Relaxed surfaces of FeCo3B4 (Pm)

Miller indices refer to the conventional cell with roughly a = 4.0 Å, b = 3.0 Å, c = 5.2 Å, beta = 90.2°. A slab's termination, or an adsorbate's site, needn't be the most stable one. Unless it was free, the lattice is the bulk crystal's, which may come from another functional.

A (111) slab (16 B, 12 Co and 4 Fe atoms, net moment 7.6 μB), relaxed in RPBE with the first 19 atoms held:
32
Lattice="5.0018 0 0 1.8312 5.7971 0 0 0 22.495" pbc="T T F"
B 5.244 2.154 5.971
Co 4.279 0.397 6.383
B 4.484 4.873 6.419
Fe 1.782 1.003 6.612
Co 3.598 2.962 6.783
B 2.763 4.878 6.939
Co 6.049 3.683 7.078
B 5.117 1.823 7.684
B 3.403 1.212 8.023
Co 4.341 5.114 8.472
B 2.633 3.842 8.554
Fe 4.996 0.004 8.777
Co 1.711 1.955 9.017
Co 4.212 2.657 9.343
B 5.934 3.895 9.256
B 3.263 0.783 9.789
B 1.577 0.191 10.206
B 5.776 2.826 10.746
Co 2.483 4.098 10.665
Fe 4.958 4.759 10.984
Co 4.848 0.955 11.193
Co 2.359 1.668 11.502
B 4.094 2.872 11.517
B 3.259 5.578 11.974
B 6.549 4.955 12.31
Co 5.671 3.053 12.95
B 3.931 1.832 13.094
Fe 3.103 3.783 13.226
Co 4.876 5.76 13.346
Co 0.534 0.541 13.624
B 2.196 1.813 13.573
B 6.331 4.623 14.021

A (111) slab with H added as an adsorbate (16 B, 12 Co, 4 Fe and 1 H atoms, net moment 6.2 μB), relaxed in RPBE with the first 19 atoms held:
33
Lattice="5.0018 0 0 1.8312 5.7971 0 0 0 22.495" pbc="T T F"
B 6.336 4.604 5.975
Co 0.539 0.532 6.366
B 2.2 1.806 6.41
Co 4.881 5.744 6.639
Fe 3.101 3.768 6.778
B 3.932 1.825 6.914
Co 5.66 3.043 7.065
B 6.551 4.946 7.682
B 3.265 5.562 8.015
Co 2.354 1.641 8.459
B 4.076 2.878 8.546
Co 4.854 0.938 8.785
Fe 4.969 4.784 9.025
B 5.776 2.826 9.249
Co 2.483 4.098 9.33
B 1.577 0.191 9.789
B 3.263 0.783 10.206
Co 4.212 2.657 10.652
B 5.934 3.895 10.739
Co 1.711 1.981 10.986
Fe 1.828 5.788 11.209
B 2.629 3.829 11.513
Co 4.326 5.105 11.493
B 3.386 1.218 11.983
B 5.126 1.821 12.342
Co 6.042 3.711 12.865
B 2.758 4.858 13.062
Co 3.63 2.958 13.26
Fe 1.773 0.932 13.358
Co 4.246 0.376 13.579
B 4.477 4.863 13.57
B 5.324 2.11 14.046
H 1.264 1.709 14.839

A (111) slab with H added as an adsorbate (16 B, 12 Co, 4 Fe and 1 H atoms, net moment 7 μB), relaxed in RPBE with the first 19 atoms held:
33
Lattice="5.0018 0 0 1.8312 5.7971 0 0 0 22.495" pbc="T T F"
B 5.244 2.154 5.971
Co 4.279 0.397 6.383
B 4.484 4.873 6.419
Fe 1.782 1.003 6.612
Co 3.598 2.962 6.783
B 2.763 4.878 6.939
Co 6.049 3.683 7.078
B 5.117 1.823 7.684
B 3.403 1.212 8.023
Co 4.341 5.114 8.472
B 2.633 3.842 8.554
Fe 4.996 0.004 8.777
Co 1.711 1.955 9.017
Co 4.212 2.657 9.343
B 5.934 3.895 9.256
B 3.263 0.783 9.789
B 1.577 0.191 10.206
B 5.776 2.826 10.746
Co 2.483 4.098 10.665
Fe 4.957 4.758 10.976
Co 4.847 0.958 11.188
Co 2.354 1.659 11.513
B 4.087 2.88 11.506
B 3.257 5.585 11.974
B 6.538 4.961 12.308
Co 5.668 3.055 12.928
B 3.94 1.846 13.06
Fe 3.095 3.789 13.232
Co 4.898 5.744 13.345
Co 0.521 0.542 13.634
B 2.226 1.842 13.596
B 6.336 4.616 14.026
H 1.997 0.84 14.516

A (111) slab with CO added as an adsorbate (16 B, 1 C, 12 Co, 4 Fe and 1 O atoms, net moment 5 μB), relaxed in RPBE with the first 19 atoms held:
34
Lattice="5.0018 0 0 1.8312 5.7971 0 0 0 22.495" pbc="T T F"
B 6.336 4.604 5.975
Co 0.539 0.532 6.366
B 2.2 1.806 6.41
Co 4.881 5.744 6.639
Fe 3.101 3.768 6.778
B 3.932 1.825 6.914
Co 5.66 3.043 7.065
B 6.551 4.946 7.682
B 3.265 5.562 8.015
Co 2.354 1.641 8.459
B 4.076 2.878 8.546
Co 4.854 0.938 8.785
Fe 4.969 4.784 9.025
B 5.776 2.826 9.249
Co 2.483 4.098 9.33
B 1.577 0.191 9.789
B 3.263 0.783 10.206
Co 4.212 2.657 10.652
B 5.934 3.895 10.739
Co 1.723 1.974 11.008
Fe 6.808 5.773 11.181
B 2.623 3.838 11.519
Co 4.311 5.12 11.494
B 3.405 1.2 11.987
B 5.157 1.799 12.302
Co 6.04 3.702 12.903
B 2.762 4.888 13.061
Co 3.625 2.959 13.239
Fe 1.848 0.941 13.503
B 4.501 4.864 13.533
Co 4.34 0.421 13.588
B 5.339 2.157 13.989
C 2.21 1.121 15.224
O 2.403 1.206 16.368

A (111) slab with CO added as an adsorbate (16 B, 1 C, 12 Co, 4 Fe and 1 O atoms, net moment 6.6 μB), relaxed in RPBE with the first 19 atoms held:
34
Lattice="5.0018 0 0 1.8312 5.7971 0 0 0 22.495" pbc="T T F"
B 5.244 2.154 5.971
Co 4.279 0.397 6.383
B 4.484 4.873 6.419
Fe 1.782 1.003 6.612
Co 3.598 2.962 6.783
B 2.763 4.878 6.939
Co 6.049 3.683 7.078
B 5.117 1.823 7.684
B 3.403 1.212 8.023
Co 4.341 5.114 8.472
B 2.633 3.842 8.554
Fe 4.996 0.004 8.777
Co 1.711 1.955 9.017
Co 4.212 2.657 9.343
B 5.934 3.895 9.256
B 3.263 0.783 9.789
B 1.577 0.191 10.206
B 5.776 2.826 10.746
Co 2.483 4.098 10.665
Fe 4.965 4.775 10.965
Co 4.853 0.967 11.237
Co 2.351 1.668 11.494
B 4.073 2.883 11.512
B 3.254 5.57 11.975
B 6.558 4.979 12.317
Co 5.641 3.047 12.91
B 3.904 1.84 13.111
Fe 3.077 3.779 13.211
Co 4.87 5.732 13.317
B 2.185 1.817 13.543
Co 0.507 0.585 13.773
B 6.303 4.58 13.992
C 0.592 0.83 15.518
O 0.644 0.982 16.663
